Relaxed point defects in BrPS2Zn4 (Pmn21)

Each is one defect in a periodic cell, named by the atoms that it adds and removes. Nearby atoms may have rearranged, and its site needn't be the most stable one. Unless it was free, the lattice is the bulk crystal's, which may come from another functional.

S in place of one Zn atom (Br8P8S17Zn31, charge +1, atomic moments summing to 0.7 μB), relaxed in r2SCAN:
64
Lattice="7.7869 6.8188 -6.433 7.7869 -6.8188 -6.433 -7.7869 6.8188 -6.433" pbc="T T T"
Zn 7.915 5.836 -16.65
S 9.766 4.541 -16.098
S 5.92 4.644 -16.093
Br 3.963 7.96 -16.079
Zn 7.765 1.461 -13.825
Zn 2.186 4.426 -13.826
Zn 5.584 4.489 -13.765
Zn 9.994 4.487 -13.775
Zn 2.211 11.295 -13.749
Zn 3.895 1.097 -13.396
Zn 11.635 1.111 -13.408
Zn 3.861 7.896 -13.338
S 1.899 2.272 -13.093
S 5.831 2.34 -12.872
S 9.72 2.343 -12.887
P 3.838 5.666 -12.884
Br 7.773 5.72 -12.905
S 1.95 9.153 -12.864
Br -0.018 12.523 -12.826
Zn 11.703 -1.43 -10.651
Zn 3.973 -1.419 -10.6
Zn 9.535 2.342 -10.559
Zn -1.807 2.45 -10.625
Zn 3.918 5.318 -10.649
Zn 6.146 2.26 -10.55
Zn 1.702 9.203 -10.549
Zn -1.634 9.276 -10.527
S 1.639 2.456 -10.281
Zn -0.209 5.809 -10.251
Zn 7.743 5.668 -10.15
Zn 7.805 -1.127 -10.143
S 5.881 -2.384 -9.651
S 9.766 -2.347 -9.709
P 7.884 1.091 -9.663
S 5.806 4.422 -9.662
Br 3.872 7.893 -9.663
Br -3.845 8.005 -9.667
P -0.034 1.339 -9.63
S 1.704 4.442 -9.572
S -2.033 4.525 -9.643
S 9.693 4.483 -9.636
P 0.018 7.977 -9.644
Br 4.236 0.893 -9.503
Zn 7.73 -5.432 -7.469
Zn 7.803 1.457 -7.422
Zn 5.571 -2.348 -7.337
Zn 0.009 1.434 -7.287
Zn -2.226 4.462 -7.304
Zn 5.558 4.451 -7.34
Zn 2.126 4.456 -7.175
Zn 3.994 1.067 -6.946
S 5.818 -4.518 -6.476
P 3.879 5.711 -6.48
Br 7.766 -1.16 -6.417
P 3.889 -1.135 -6.411
S -1.966 2.302 -6.443
S 1.989 2.273 -6.446
S 5.885 2.348 -6.414
P -3.898 5.708 -6.425
Br -0.031 5.665 -6.415
Zn 3.806 -1.416 -4.169
Zn -1.699 2.312 -4.113
Zn 1.727 2.299 -4.101
P -0.003 1.067 -3.282

P in place of one Br atom (Br7P9S16Zn32, charge -2), relaxed in r2SCAN:
64
Lattice="7.7869 6.8188 -6.433 7.7869 -6.8188 -6.433 -7.7869 6.8188 -6.433" pbc="T T T"
Zn 7.789 5.725 -16.596
S 5.85 4.484 -16.103
S 9.728 4.484 -16.102
Br 3.897 7.959 -16.074
Zn 7.787 1.413 -13.854
Zn 5.558 4.454 -13.781
Zn 10.017 4.453 -13.78
Zn 2.209 11.248 -13.75
Zn 1.933 4.698 -13.614
Zn 3.87 1.11 -13.362
Zn 11.708 1.109 -13.364
Zn 3.895 7.917 -13.303
S 5.848 2.317 -12.873
S 9.728 2.314 -12.874
S 1.971 2.359 -12.865
P 3.896 5.686 -12.887
S 1.936 9.116 -12.891
Br 0.003 12.478 -12.857
Br 7.787 5.677 -12.846
Zn 3.919 -1.464 -10.624
Zn 11.657 -1.465 -10.625
Zn -1.69 2.373 -10.551
Zn 1.694 2.377 -10.551
Zn 3.886 5.341 -10.641
Zn -0.001 5.751 -10.597
Zn -1.644 9.147 -10.577
Zn 1.647 9.149 -10.58
Zn 6.113 2.332 -10.535
Zn 9.465 2.336 -10.537
Zn 7.786 -1.095 -10.111
Zn 7.788 5.732 -10.13
P 0.003 1.129 -9.658
S -1.941 4.513 -9.658
S 1.942 4.516 -9.659
S 5.848 4.492 -9.652
S 9.729 4.494 -9.65
P 0.003 7.882 -9.657
S 5.83 -2.316 -9.631
S 9.744 -2.312 -9.632
Br 3.89 1.142 -9.64
P 7.791 1.126 -9.621
Br -3.893 7.972 -9.634
Br 3.896 7.973 -9.635
Zn 7.79 -5.283 -7.378
Zn 0.003 1.457 -7.403
Zn -2.196 4.487 -7.357
Zn 2.203 4.484 -7.358
Zn 7.783 1.001 -7.289
Zn 5.584 4.433 -7.318
Zn 5.861 -2.124 -7.179
Zn 3.897 1.097 -6.872
P 3.893 -1.135 -6.457
P 7.794 -1.147 -6.457
S 5.853 2.302 -6.456
S 5.821 -4.462 -6.433
S -1.934 2.342 -6.425
S 1.939 2.34 -6.425
P -3.896 5.7 -6.446
Br 0.004 5.657 -6.433
P 3.9 5.7 -6.445
Zn 3.903 -1.481 -4.211
Zn -1.687 2.381 -4.088
Zn 1.696 2.383 -4.088
P 0.005 1.137 -3.2

P in place of one Zn atom (Br8P9S16Zn31, charge +3), relaxed in r2SCAN:
64
Lattice="7.7869 6.8188 -6.433 7.7869 -6.8188 -6.433 -7.7869 6.8188 -6.433" pbc="T T T"
Zn 7.878 5.718 -16.71
S 9.732 4.474 -16.091
S 5.898 4.592 -16.144
Br 3.966 7.948 -16.082
Zn 7.848 1.436 -13.86
Zn 5.596 4.543 -13.844
Zn 9.959 4.501 -13.755
Zn 2.208 11.272 -13.829
Zn 2.111 4.608 -13.715
Zn 4.241 0.965 -13.443
Zn 11.601 1.1 -13.387
Zn 3.89 7.921 -13.39
S 5.913 2.403 -12.918
S 9.72 2.354 -12.864
P 3.893 5.701 -12.892
Br 7.78 5.751 -12.897
S 1.958 9.15 -12.906
Br -0.007 12.501 -12.846
S 1.805 2.303 -12.571
Zn 3.902 -1.641 -10.658
Zn 11.671 -1.434 -10.65
Zn 4.128 5.472 -10.674
Zn -1.784 2.418 -10.587
Zn 6.218 2.433 -10.626
Zn 1.707 9.135 -10.595
Zn 9.445 2.305 -10.547
P 1.663 2.381 -10.513
Zn -1.62 9.214 -10.52
Zn -0.193 5.734 -10.264
Zn 7.773 -1.142 -10.176
Zn 7.84 5.741 -10.111
S 5.841 -2.373 -9.66
P 7.738 1.073 -9.661
P 0.066 1.228 -9.699
Br 3.618 1.367 -9.735
S 1.838 4.289 -9.731
S 9.73 4.462 -9.692
P 0.044 7.898 -9.668
Br 3.898 7.908 -9.658
S 9.745 -2.311 -9.597
S -2.014 4.492 -9.636
S 5.896 4.495 -9.625
Br -3.848 8.012 -9.579
Zn 5.556 -2.357 -7.354
Zn 7.789 1.478 -7.426
Zn 7.612 -5.489 -7.342
Zn 0.048 1.419 -7.327
Zn -2.201 4.44 -7.293
Zn 5.557 4.456 -7.308
Zn 2.134 4.424 -7.172
Zn 3.935 1.13 -6.723
P 3.888 -1.102 -6.477
S -1.919 2.284 -6.453
P 3.858 5.702 -6.485
S 5.76 -4.502 -6.429
Br 7.734 -1.154 -6.435
S 1.947 2.291 -6.358
S 5.869 2.344 -6.413
P -3.922 5.662 -6.429
Br -0.016 5.651 -6.443
Zn 3.853 -1.459 -4.234
Zn -1.657 2.302 -4.11
Zn 1.72 2.366 -4.011
P 0.041 1.125 -3.154

P in place of one Zn atom (Br8P9S16Zn31, charge +2, atomic moments summing to 0.6 μB), loosely relaxed in r2SCAN:
64
Lattice="7.7869 6.8188 -6.433 7.7869 -6.8188 -6.433 -7.7869 6.8188 -6.433" pbc="T T T"
Zn 7.862 5.76 -16.692
S 9.732 4.522 -16.091
S 5.893 4.593 -16.124
Br 3.979 7.952 -16.087
Zn 7.793 1.439 -13.821
Zn 5.6 4.521 -13.809
Zn 9.967 4.507 -13.76
Zn 2.21 11.287 -13.784
Zn 2.111 4.562 -13.736
Zn 4.097 1.035 -13.395
Zn 11.592 1.092 -13.406
Zn 3.888 7.923 -13.369
S 5.867 2.383 -12.865
S 9.711 2.355 -12.88
P 3.876 5.694 -12.896
Br 7.771 5.759 -12.912
S 1.964 9.16 -12.875
S 1.783 2.338 -12.679
Zn 11.666 -1.455 -10.654
Zn 4.02 5.391 -10.666
Zn 3.924 -1.435 -10.582
Zn 9.506 2.328 -10.56
P 1.665 2.399 -10.562
Zn -1.81 2.453 -10.605
Zn 1.709 9.179 -10.561
Zn 6.156 2.311 -10.534
Zn -1.631 9.219 -10.521
Zn -0.186 5.773 -10.248
Zn 7.789 -1.138 -10.135
Zn 7.788 5.705 -10.126
S 1.801 4.353 -9.759
S 5.854 -2.381 -9.666
P 7.851 1.081 -9.656
P 0.03 1.272 -9.745
S 9.714 4.475 -9.657
Br 3.894 7.902 -9.667
S 9.749 -2.357 -9.625
S -2.008 4.514 -9.616
S 5.848 4.458 -9.641
P 0.039 7.94 -9.639
Br -3.864 8.026 -9.581
Br 4.083 1.007 -9.536
Zn 7.626 -5.457 -7.382
Zn 5.536 -2.356 -7.361
Zn 0.045 1.454 -7.382
Zn 7.804 1.482 -7.42
Zn 5.552 4.45 -7.322
Zn -2.215 4.474 -7.27
Zn 2.139 4.413 -7.249
Zn 3.981 1.084 -6.909
S -1.923 2.3 -6.466
P 3.846 5.691 -6.489
S 5.754 -4.508 -6.449
Br 7.731 -1.15 -6.43
P 3.884 -1.123 -6.413
S 1.979 2.272 -6.431
S 5.881 2.343 -6.408
Br -0.013 5.646 -6.436
P -3.927 5.695 -6.403
Br 7.764 5.694 -6.422
Zn 3.842 -1.443 -4.175
Zn -1.66 2.302 -4.125
Zn 1.72 2.322 -4.088
P 0.032 1.099 -3.194

Zn in place of one Br atom (Br7P8S16Zn33, charge -1), relaxed in r2SCAN:
64
Lattice="7.7869 6.8188 -6.433 7.7869 -6.8188 -6.433 -7.7869 6.8188 -6.433" pbc="T T T"
Zn 7.785 5.727 -16.559
S 5.846 4.513 -16.058
S 9.726 4.516 -16.061
Br 3.914 7.959 -16.071
Zn 2.157 4.442 -13.927
Zn 7.791 1.391 -13.795
Zn 2.217 11.322 -13.809
Zn 5.523 4.479 -13.729
Zn 10.058 4.477 -13.734
Zn 3.894 1.129 -13.372
Zn 11.688 1.127 -13.371
Zn 3.888 7.921 -13.384
S 1.935 2.351 -12.887
Zn -0.003 5.523 -12.854
P 3.772 5.697 -12.879
Br 7.791 5.66 -12.881
Br 0.004 12.486 -12.864
S 5.838 2.333 -12.836
S 9.743 2.333 -12.835
S 1.965 9.195 -12.841
Zn 3.841 -1.447 -10.674
Zn 11.731 -1.445 -10.669
Zn -1.668 2.432 -10.555
Zn 3.847 5.338 -10.618
Zn 6.1 2.258 -10.493
Zn 9.478 2.254 -10.494
Zn 1.675 2.431 -10.549
Zn 0.005 5.797 -10.531
Zn -1.647 9.18 -10.507
Zn 1.651 9.181 -10.504
Zn 7.79 5.7 -10.158
S 5.748 -2.388 -9.791
S 9.817 -2.379 -9.782
P 0.002 1.139 -9.702
S 5.845 4.465 -9.691
S 9.735 4.463 -9.697
Br 3.886 7.936 -9.656
P 7.787 1.005 -9.6
Br 3.879 1.14 -9.638
S -1.93 4.523 -9.62
S 1.937 4.525 -9.619
P 0.002 7.921 -9.608
Zn 7.775 -1.277 -8.964
Zn 5.642 -2.366 -7.5
Zn 0.003 1.468 -7.451
Zn 7.79 1.714 -7.456
Zn 7.788 -5.353 -7.432
Zn 5.577 4.504 -7.37
Zn -2.135 4.533 -7.314
Zn 2.139 4.531 -7.311
Zn 3.902 1.102 -6.949
S 5.856 -4.462 -6.459
S -1.95 2.318 -6.482
S 1.954 2.319 -6.478
P -3.896 5.727 -6.478
P 3.898 5.726 -6.474
P 4.019 -1.122 -6.447
S 5.828 2.373 -6.411
Br 0.002 5.692 -6.432
Zn 3.948 -1.481 -4.185
Zn -1.704 2.303 -4.159
Zn 1.706 2.309 -4.156
P 0.002 1.104 -3.247
Br 3.903 1.123 -3.224

Zn in place of one Br atom (Br7P8S16Zn33, charge -3), relaxed in r2SCAN:
64
Lattice="7.7869 6.8188 -6.433 7.7869 -6.8188 -6.433 -7.7869 6.8188 -6.433" pbc="T T T"
Zn 7.788 5.711 -16.504
S 5.825 4.504 -16.096
S 9.752 4.505 -16.095
Zn 7.791 1.617 -13.899
Zn 5.219 4.49 -13.835
Zn 10.361 4.49 -13.834
Zn 2.28 11.356 -13.827
Zn 1.514 4.332 -13.689
Zn 3.946 1.076 -13.403
Zn 11.632 1.075 -13.402
Zn 3.778 7.868 -13.311
S 5.792 2.421 -12.926
S 9.787 2.421 -12.926
P 3.464 5.632 -12.922
Br 7.789 5.653 -12.867
S 1.962 9.272 -12.909
Br 0.002 12.442 -12.858
S 1.961 2.16 -12.826
Zn -0.006 6.038 -12.823
Zn 3.919 -1.455 -10.652
Zn 3.775 5.354 -10.677
Zn 11.655 -1.455 -10.648
Zn 6.112 2.448 -10.607
Zn 9.473 2.448 -10.607
Zn -1.62 9.165 -10.598
Zn 1.624 9.166 -10.6
Zn -1.707 2.322 -10.513
Zn 1.711 2.321 -10.511
Zn 0.004 5.659 -10.52
Zn 7.79 5.776 -10.237
P 7.792 1.25 -9.754
S 5.786 -2.345 -9.664
S 9.787 -2.343 -9.66
S 5.795 4.596 -9.728
S 9.786 4.597 -9.73
Br -3.87 7.948 -9.662
Br 3.873 7.947 -9.661
P 0.002 1.107 -9.621
Br 3.922 1.145 -9.632
Br 11.657 1.145 -9.632
S -1.928 4.441 -9.604
S 1.934 4.441 -9.603
P 0.003 7.887 -9.65
Zn 7.785 -0.978 -9.008
Zn 7.789 -5.473 -7.361
Zn 0.001 1.346 -7.354
Zn 7.786 1.333 -7.418
Zn 5.509 4.538 -7.391
Zn 6.272 -2.49 -7.266
Zn -2.094 4.435 -7.297
Zn 2.098 4.435 -7.295
Zn 4.012 1.051 -6.877
P 4.329 -1.185 -6.49
S 5.827 2.455 -6.473
Br 0.002 5.628 -6.473
P -3.804 5.698 -6.463
P 3.806 5.698 -6.459
S 5.83 -4.659 -6.395
S -1.979 2.224 -6.432
S 1.981 2.225 -6.431
Zn 4.018 -1.463 -4.245
Zn -1.671 2.4 -4.113
Zn 1.675 2.403 -4.112
P 0.003 1.146 -3.207

Zn in place of one Br atom (Br7P8S16Zn33, charge -2, atomic moments summing to 0.5 μB), relaxed in r2SCAN:
64
Lattice="7.7869 6.8188 -6.433 7.7869 -6.8188 -6.433 -7.7869 6.8188 -6.433" pbc="T T T"
Zn 7.787 5.727 -16.555
S 5.843 4.521 -16.067
S 9.731 4.52 -16.067
Br 3.905 7.958 -16.072
Zn 7.79 1.448 -13.804
Zn 1.925 4.427 -13.842
Zn 5.436 4.495 -13.756
Zn 10.142 4.494 -13.757
Zn 2.239 11.329 -13.817
Zn 3.917 1.122 -13.38
Zn 11.661 1.12 -13.379
Zn 3.841 7.913 -13.346
S 1.941 2.28 -12.874
S 5.826 2.368 -12.851
S 9.753 2.367 -12.85
P 3.67 5.677 -12.899
Br 7.789 5.658 -12.888
S 1.975 9.235 -12.861
Zn 3.855 -1.448 -10.676
Zn 11.717 -1.447 -10.672
Zn -1.678 2.406 -10.55
Zn 3.823 5.338 -10.639
Zn 6.12 2.292 -10.512
Zn 9.458 2.292 -10.512
Zn 1.684 2.406 -10.546
Zn 0.005 5.797 -10.535
Zn -1.645 9.187 -10.541
Zn 1.651 9.186 -10.544
Zn 7.789 5.71 -10.181
S 5.742 -2.384 -9.754
S 9.83 -2.383 -9.748
P 0.002 1.134 -9.688
S 5.826 4.498 -9.708
S 9.752 4.498 -9.709
Br 3.887 7.935 -9.658
Br 3.888 1.137 -9.638
P 7.789 1.074 -9.603
S -1.922 4.506 -9.622
S 1.928 4.507 -9.622
P 0.003 7.94 -9.608
Zn 7.785 -1.204 -9.024
Zn 7.789 -5.405 -7.42
Zn 5.867 -2.389 -7.418
Zn 0.002 1.436 -7.434
Zn 5.55 4.511 -7.383
Zn 7.787 1.356 -7.293
Zn -2.128 4.502 -7.315
Zn 2.133 4.502 -7.315
Zn 3.952 1.095 -6.912
P 4.121 -1.142 -6.468
S -1.956 2.287 -6.475
S 1.96 2.287 -6.475
P -3.866 5.727 -6.481
Br 0.003 5.688 -6.456
P 3.869 5.726 -6.478
S 5.849 -4.536 -6.445
Zn 7.787 -1.01 -6.448
S 5.817 2.418 -6.425
Br 7.788 5.664 -6.433
Zn 3.97 -1.483 -4.208
Zn -1.7 2.329 -4.151
Zn 1.702 2.332 -4.15
P 0.002 1.11 -3.25
Br 3.904 1.117 -3.227

Zn in place of one S atom (Br8P8S15Zn33, charge -2), relaxed in r2SCAN:
64
Lattice="7.7869 6.8188 -6.433 7.7869 -6.8188 -6.433 -7.7869 6.8188 -6.433" pbc="T T T"
Zn 7.791 5.707 -16.62
S 5.832 4.475 -16.061
S 9.754 4.502 -16.102
Br 3.901 7.949 -16.031
Zn 1.854 4.286 -14.097
Zn 7.95 1.489 -13.849
Zn 5.41 4.258 -13.765
Zn 9.951 4.486 -13.779
Zn 2.221 11.294 -13.714
Zn 3.984 1.158 -13.512
Zn 11.797 1.146 -13.428
Zn 3.829 7.69 -13.263
P 3.616 5.417 -12.972
S 1.989 9.097 -12.873
S 6.069 2.258 -12.834
S 9.85 2.339 -12.843
Br 7.723 5.645 -12.79
Br 0.025 12.368 -12.828
Zn 2.365 2.511 -12.612
Zn 11.781 -1.351 -10.651
Zn 3.659 4.966 -10.74
Zn 3.921 -1.376 -10.642
Zn -1.638 2.335 -10.569
Zn -1.683 9.176 -10.571
Zn 1.751 9.162 -10.557
Zn 6.132 2.32 -10.515
Zn 9.5 2.346 -10.523
Zn 1.539 2.437 -10.483
Zn 7.759 -1.069 -10.222
Zn -0.077 5.769 -10.077
Zn 7.739 5.759 -10.085
S 9.75 -2.258 -9.95
S 5.756 4.485 -9.71
P 0.027 7.993 -9.652
S 5.848 -2.31 -9.64
P -0.046 1.068 -9.569
P 7.83 1.118 -9.613
S -1.986 4.46 -9.633
S 9.7 4.495 -9.623
Br 3.909 7.996 -9.641
Br 3.997 1.064 -9.54
S 1.808 4.571 -9.435
Zn 8.06 -4.444 -7.553
Zn 7.78 1.428 -7.357
Zn 5.614 4.5 -7.37
Zn 5.549 -2.299 -7.297
Zn -0.058 1.335 -7.33
Zn -2.277 4.318 -7.306
Zn 2.191 4.546 -7.169
Zn 3.898 1.099 -6.953
S 1.927 2.313 -6.483
S 5.824 2.359 -6.457
P -3.84 5.713 -6.475
P 3.971 5.763 -6.461
S 5.893 -4.435 -6.444
P 3.827 -1.111 -6.428
S -2.023 2.176 -6.369
Br -0.049 5.663 -6.423
Br 7.622 -0.93 -6.308
Zn 3.861 -1.467 -4.183
Zn 1.675 2.319 -4.182
Zn -1.665 2.321 -4.046
Br 3.958 1.083 -3.392
P 0.047 1.153 -3.108

Zn in place of one S atom (Br8P8S15Zn33, charge -4), loosely relaxed in r2SCAN:
64
Lattice="7.7869 6.8188 -6.433 7.7869 -6.8188 -6.433 -7.7869 6.8188 -6.433" pbc="T T T"
Zn 7.572 5.617 -16.498
S 9.663 4.531 -16.06
S 5.653 4.376 -15.983
Zn 1.97 4.53 -14
Zn 7.977 1.523 -13.871
Zn 4.589 3.763 -13.666
Zn 9.902 4.545 -13.74
Zn 2.146 11.357 -13.715
Zn 4.024 1.002 -13.371
Zn 11.846 1.177 -13.435
Zn 4.066 8.002 -13.225
P 3.694 5.823 -13.006
S 9.882 2.369 -12.856
S 2.004 9.192 -12.855
S 6.144 2.198 -12.78
Zn 2.535 2.616 -12.761
Br 7.773 5.715 -12.774
Br -0.044 12.371 -12.788
Zn 3.306 4.395 -11.214
Zn 11.719 -1.438 -10.716
Zn 1.608 2.109 -10.73
Zn 3.871 -1.415 -10.574
Zn -1.702 9.184 -10.578
Zn -1.643 2.344 -10.542
Zn 6.214 2.429 -10.506
Zn 9.539 2.367 -10.535
Zn 1.758 9.194 -10.549
Zn 7.736 -1.016 -10.224
Zn 7.682 5.791 -10.097
Zn -0.059 5.77 -10.039
S 9.679 -2.232 -9.928
S 5.727 4.535 -9.761
Br 11.707 1.205 -9.71
P 0.034 8.003 -9.674
S 5.847 -2.259 -9.601
P -0.052 1.013 -9.591
P 7.861 1.158 -9.597
S -2.012 4.487 -9.631
S 9.672 4.529 -9.617
Br 3.942 8.122 -9.637
Br 4.016 1.005 -9.51
S 1.653 4.4 -9.493
Zn 5.606 4.503 -7.455
Zn 0.095 1.334 -7.351
Zn 8.306 -4.694 -7.349
Zn 5.576 -2.333 -7.262
Zn 7.849 1.448 -7.341
Zn -2.183 4.389 -7.31
Zn 2.201 4.558 -7.309
Zn 3.956 1.077 -6.934
S 2.024 2.339 -6.459
S 5.857 2.368 -6.474
P 3.954 5.768 -6.518
S 5.967 -4.447 -6.432
P 3.85 -1.134 -6.418
P -3.844 5.6 -6.409
Br -0.024 5.722 -6.425
Br 7.593 -0.929 -6.323
S -1.752 2.356 -6.325
Zn 3.832 -1.451 -4.168
Zn 1.666 2.34 -4.159
Zn -1.588 2.399 -3.981
Br 3.947 1.039 -3.394
P 0.072 1.174 -3.042

Zn in place of one S atom (Br8P8S15Zn33, charge -1, atomic moments summing to 0.5 μB), relaxed in r2SCAN:
64
Lattice="7.7869 6.8188 -6.433 7.7869 -6.8188 -6.433 -7.7869 6.8188 -6.433" pbc="T T T"
Zn 7.782 5.68 -16.639
S 5.823 4.477 -16.089
S 9.731 4.472 -16.077
Br 3.929 7.96 -16.05
Zn 1.747 4.399 -14.014
Zn 7.912 1.461 -13.839
Zn 5.458 4.354 -13.787
Zn 9.93 4.492 -13.748
Zn 2.179 11.285 -13.722
Zn 11.779 1.153 -13.424
Zn 4.049 1.047 -13.28
Zn 3.815 7.707 -13.325
P 3.621 5.434 -12.972
S 1.969 9.095 -12.873
S 6.01 2.297 -12.847
S 9.818 2.335 -12.847
Br 7.691 5.652 -12.811
Br 0.02 12.393 -12.84
Zn 2.295 2.497 -12.667
Zn 11.745 -1.357 -10.658
Zn 3.769 5.148 -10.713
Zn 3.898 -1.463 -10.601
Zn -1.614 2.35 -10.586
Zn 1.725 9.136 -10.55
Zn 9.514 2.348 -10.523
Zn 6.158 2.383 -10.529
Zn -1.706 9.141 -10.533
Zn 1.774 2.268 -10.382
Zn 7.744 -1.061 -10.239
Zn -0.035 5.721 -10.085
Zn 7.765 5.768 -10.068
S 9.727 -2.242 -9.888
S 5.788 4.52 -9.682
Br 3.908 7.97 -9.663
S 5.849 -2.327 -9.637
P -0.005 1.061 -9.632
P 7.819 1.13 -9.634
S -1.965 4.46 -9.636
S 9.71 4.503 -9.626
P 0.017 7.946 -9.645
Br 4.005 1.069 -9.523
S 1.88 4.497 -9.545
Zn 8.011 -4.462 -7.614
Zn -0.03 1.353 -7.381
Zn 7.764 1.453 -7.376
Zn 5.516 -2.296 -7.298
Zn -2.246 4.316 -7.318
Zn 2.201 4.536 -7.251
Zn 5.61 4.498 -7.331
Zn 3.897 1.107 -6.914
S 5.891 -4.429 -6.461
S 1.931 2.332 -6.495
P 3.94 5.764 -6.472
P 3.813 -1.101 -6.4
Br 7.63 -0.947 -6.355
S -2.015 2.165 -6.426
S 5.822 2.354 -6.427
P -3.854 5.629 -6.426
Br -0.046 5.654 -6.449
Zn 3.877 -1.429 -4.15
Zn 1.669 2.359 -4.197
Zn -1.685 2.323 -4.106
Br 3.914 1.122 -3.266
P 0.035 1.174 -3.161

Zn in place of one S atom (Br8P8S15Zn33, charge -3, atomic moments summing to 0.5 μB), relaxed in r2SCAN:
64
Lattice="7.7869 6.8188 -6.433 7.7869 -6.8188 -6.433 -7.7869 6.8188 -6.433" pbc="T T T"
Zn 7.636 5.644 -16.523
S 9.687 4.521 -16.074
Br 3.954 7.99 -16.091
S 5.692 4.398 -15.983
Zn 1.832 4.47 -14.06
Zn 8.026 1.511 -13.87
Zn 4.661 3.734 -13.796
Zn 9.896 4.544 -13.745
Zn 2.17 11.375 -13.722
Zn 4.177 1.143 -13.446
Zn 11.859 1.174 -13.444
Zn 3.955 7.839 -13.246
P 3.597 5.619 -12.991
S 2.028 9.179 -12.862
S 6.225 2.261 -12.758
S 9.91 2.367 -12.842
Br 7.756 5.732 -12.777
Br -0.029 12.357 -12.801
Zn 2.516 2.606 -12.721
Zn 3.425 4.417 -11.039
Zn 11.745 -1.408 -10.691
Zn 3.864 -1.37 -10.602
Zn 1.696 2.271 -10.567
Zn -1.688 9.192 -10.575
Zn -1.618 2.354 -10.543
Zn 6.242 2.394 -10.466
Zn 9.55 2.351 -10.523
Zn 1.768 9.176 -10.549
Zn 7.73 -1.042 -10.228
Zn -0.099 5.768 -10.058
Zn 7.682 5.79 -10.111
S 9.694 -2.252 -9.954
S 5.706 4.509 -9.76
P 0.035 7.999 -9.668
S 5.828 -2.275 -9.641
P 0 1.047 -9.614
P 7.891 1.126 -9.575
S -2.022 4.477 -9.621
S 9.662 4.518 -9.621
Br 3.933 8.082 -9.638
Br 4.038 1.022 -9.497
S 1.686 4.476 -9.457
Zn 8.222 -4.566 -7.426
Zn 0.03 1.345 -7.358
Zn 5.597 4.495 -7.438
Zn 5.552 -2.321 -7.301
Zn 7.84 1.459 -7.325
Zn -2.255 4.388 -7.289
Zn 2.194 4.556 -7.241
Zn 3.942 1.077 -6.911
S 1.991 2.329 -6.475
S 5.849 2.367 -6.464
P 3.962 5.774 -6.497
S 5.968 -4.423 -6.434
P 3.841 -1.134 -6.421
S -1.895 2.285 -6.362
P -3.866 5.736 -6.439
Br -0.049 5.682 -6.423
Br 7.586 -0.928 -6.315
Zn 3.827 -1.47 -4.176
Zn 1.655 2.321 -4.185
Zn -1.627 2.366 -4.02
Br 3.953 1.035 -3.401
P 0.057 1.176 -3.057

Zn in place of one P atom (Br8P7S16Zn33, charge +1), relaxed in r2SCAN:
64
Lattice="7.7869 6.8188 -6.433 7.7869 -6.8188 -6.433 -7.7869 6.8188 -6.433" pbc="T T T"
Br 4.091 7.996 -16.117
S 5.787 4.501 -16.003
S 9.756 4.497 -16.001
Zn 7.775 5.614 -15.662
Zn 7.765 1.446 -13.796
Zn 2.153 4.48 -13.837
Zn 5.399 4.335 -13.711
Zn 10.139 4.337 -13.709
Zn 2.122 11.297 -13.708
Zn 11.637 1.03 -13.369
Zn 3.862 7.89 -13.437
Zn 3.886 1.028 -13.34
S 1.905 2.303 -12.989
P 3.814 5.69 -12.862
S 1.94 9.126 -12.86
S 5.799 2.253 -12.808
S 9.731 2.257 -12.809
Br -0.027 5.636 -12.834
Br -0.027 12.544 -12.831
Br 7.764 5.433 -12.738
Zn 1.234 2.806 -10.881
Zn -1.437 2.758 -10.848
Zn 11.665 -1.367 -10.599
Zn 3.883 -1.349 -10.581
Zn 3.884 5.403 -10.605
Zn -1.726 9.195 -10.554
Zn 6.04 2.294 -10.473
Zn 9.504 2.31 -10.474
Zn 1.687 9.189 -10.546
Zn 7.768 -1.117 -10.158
Zn -0.03 5.839 -10.106
Zn 7.763 5.646 -10.025
S 5.825 -2.347 -9.71
S 9.716 -2.343 -9.715
Br 3.718 1.152 -9.665
Br 3.876 7.971 -9.653
P 7.781 1.089 -9.617
Zn -0.053 1.159 -9.613
S 5.79 4.459 -9.624
S 9.738 4.469 -9.614
S -1.97 4.607 -9.632
S 1.902 4.585 -9.632
P -0.024 8.032 -9.621
Zn 7.764 -5.462 -7.512
Zn 5.58 -2.334 -7.399
Zn 7.774 1.428 -7.366
Zn -2.191 4.438 -7.298
Zn 2.142 4.423 -7.297
Zn 5.616 4.477 -7.287
Zn -0.023 0.996 -7.122
Zn 3.896 1.08 -7.03
S 5.82 -4.519 -6.573
S -1.925 2.234 -6.53
S 1.882 2.22 -6.533
P 3.924 -1.115 -6.423
S 5.819 2.309 -6.433
P -3.914 5.638 -6.42
P 3.863 5.64 -6.435
Br -0.02 5.655 -6.425
Zn 3.84 -1.38 -4.166
Zn -1.726 2.312 -4.165
Zn 1.702 2.313 -4.169
P -0.012 1.079 -3.329
Br 3.87 1.163 -3.204
